Relaxed point defects in GaNi2Ge2 (P-3m1)

Each is one defect in a periodic cell, named by the atoms that it adds and removes. Nearby atoms may have rearranged, and its site needn't be the most stable one. Unless it was free, the lattice is the bulk crystal's, which may come from another functional.

One interstitial He atom (Ga3Ge6HeNi6), relaxed in r2SCAN with the lattice free:
16
Lattice="0 -7.2906 -0.0001 6.3138 10.9358 0.0001 -8.4184 -14.5812 4.7215" pbc="T T T"
Ga 0 -0.131 0.038
Ga 4.209 7.16 0.241
Ni -0.031 -4.97 0.701
Ni 2.139 -1.33 0.701
Ni 4.206 2.262 0.701
Ge -1.968 -6.326 1.705
Ge 0.036 -2.383 1.705
Ge 1.933 1.026 1.705
He -4.209 -7.422 2.392
Ge -4.038 -12.223 3.084
Ge -2.138 -8.814 3.084
Ge -0.136 -4.873 3.084
Ni -6.31 -13.461 4.087
Ni -4.242 -9.867 4.087
Ni -2.074 -6.228 4.087
Ga -6.314 -11.067 4.557
